Relaxed structures from a DFT study of a free-standing 1.48 nm diameter [100] nanowire of CuAl2 (I4/mcm); 72 atoms per repeat

They can include metastable forms, forms that only their symmetry keeps from distorting, and reference structures, such as a clean host or a free molecule. Many lattices were held, and may come from another functional.

A wire (48 Al and 24 Cu atoms), relaxed in PBEsol:
72
Lattice="5.995 0 0 0 25.7 0 0 -12.85 22.2569" pbc="T F F"
Al 4.495 5.126 4.925
Al 1.5 7.724 4.925
Al 2 5.074 5.741
Al 3.995 7.776 5.741
Al 3.933 2.739 5.984
Al 2.062 10.111 5.984
Cu 0 6.425 6.496
Cu 5.976 3.969 6.657
Cu 0.019 8.881 6.658
Cu 5.898 1.523 6.869
Cu 0.097 11.327 6.869
Al 3.972 5.216 7.648
Al 2.023 7.634 7.648
Al 1.932 2.757 7.66
Al 4.063 10.093 7.66
Al 4.049 0.299 7.8
Al 1.946 12.552 7.8
Al 0.953 5.234 8.632
Al 5.042 7.616 8.632
Al 0.893 0.406 8.798
Al 4.989 2.837 8.795
Al 1.006 10.014 8.794
Al 5.102 12.444 8.798
Cu 2.871 -0.781 9.591
Cu 2.997 6.425 9.621
Cu 3.124 13.631 9.591
Cu 2.946 1.673 9.69
Cu 2.958 4.074 9.665
Cu 3.037 8.776 9.664
Cu 3.05 11.177 9.69
Al 5.056 5.245 10.541
Al 0.939 7.605 10.541
Al 0.95 2.842 10.607
Al 5.045 10.008 10.607
Al 4.853 0.291 10.67
Al 1.143 12.559 10.67
Al 1.855 0.291 11.587
Al 3.948 2.842 11.65
Al 2.047 10.008 11.649
Al 4.14 12.559 11.587
Al 2.058 5.245 11.716
Al 3.937 7.605 11.716
Cu 5.943 1.673 12.567
Cu 5.955 4.074 12.592
Cu 0 6.425 12.635
Cu 0.04 8.776 12.592
Cu 0.052 11.177 12.567
Cu 5.868 -0.781 12.666
Cu 0.127 13.631 12.665
Al 3.89 0.406 13.459
Al 1.992 2.836 13.462
Al 4.003 10.013 13.462
Al 2.105 12.444 13.459
Al 3.951 5.234 13.625
Al 2.044 7.616 13.625
Al 1.051 0.298 14.457
Al 4.944 12.551 14.457
Al 4.93 2.757 14.596
Al 0.975 5.216 14.609
Al 5.02 7.634 14.609
Al 1.065 10.093 14.597
Cu 2.9 1.523 15.388
Cu 3.095 11.327 15.388
Cu 2.979 3.969 15.599
Cu 3.016 8.881 15.6
Cu 2.998 6.425 15.76
Al 0.935 2.739 16.273
Al 5.06 10.111 16.273
Al 4.998 5.074 16.516
Al 0.997 7.776 16.516
Al 1.497 5.126 17.332
Al 4.498 7.724 17.332

A wire (48 Al and 24 Cu atoms), relaxed in r2SCAN:
72
Lattice="5.995 0 0 0 25.7 0 0 -12.85 22.2569" pbc="T F F"
Al 4.449 5.142 4.956
Al 1.546 7.708 4.956
Al 1.988 5.057 5.797
Al 4.007 7.792 5.797
Al 3.886 2.781 6.023
Al 2.109 10.069 6.022
Cu 0 6.424 6.486
Cu 5.944 3.975 6.662
Cu 0.05 8.875 6.661
Cu 5.843 1.537 6.859
Cu 0.152 11.314 6.86
Al 1.88 2.771 7.678
Al 3.969 5.223 7.666
Al 2.026 7.627 7.666
Al 4.114 10.078 7.678
Al 4.098 0.248 7.882
Al 1.896 12.602 7.882
Al 0.938 5.241 8.634
Al 5.057 7.609 8.634
Al 0.813 0.479 8.847
Al 4.945 2.829 8.796
Al 1.05 10.021 8.796
Al 5.183 12.371 8.848
Cu 2.78 -0.775 9.598
Cu 2.998 6.423 9.634
Cu 3.216 13.627 9.598
Cu 2.889 1.669 9.686
Cu 2.933 4.073 9.666
Cu 3.062 8.776 9.665
Cu 3.105 11.183 9.685
Al 5.044 5.239 10.541
Al 0.952 7.611 10.54
Al 0.913 2.861 10.614
Al 5.082 9.989 10.614
Al 4.766 0.3 10.684
Al 1.229 12.551 10.684
Al 1.768 0.299 11.573
Al 3.911 2.861 11.643
Al 2.085 9.989 11.642
Al 4.226 12.55 11.573
Al 2.046 5.239 11.717
Al 3.949 7.611 11.716
Cu 5.887 1.669 12.572
Cu 5.931 4.074 12.592
Cu 0 6.425 12.622
Cu 0.065 8.775 12.591
Cu 0.108 11.181 12.571
Cu 5.776 -0.777 12.659
Cu 0.218 13.625 12.659
Al 3.81 0.479 13.408
Al 2.185 12.372 13.41
Al 1.947 2.829 13.461
Al 4.048 10.021 13.46
Al 3.936 5.241 13.623
Al 2.06 7.609 13.623
Al 1.101 0.248 14.374
Al 4.894 12.602 14.375
Al 4.878 2.772 14.579
Al 0.971 5.223 14.591
Al 5.024 7.627 14.591
Al 1.117 10.079 14.578
Cu 2.845 1.536 15.397
Cu 3.149 11.313 15.398
Cu 2.948 3.975 15.596
Cu 3.048 8.875 15.594
Cu 2.997 6.426 15.771
Al 0.889 2.781 16.234
Al 5.107 10.069 16.234
Al 4.986 5.058 16.46
Al 1.009 7.793 16.459
Al 1.451 5.142 17.301
Al 4.544 7.708 17.301
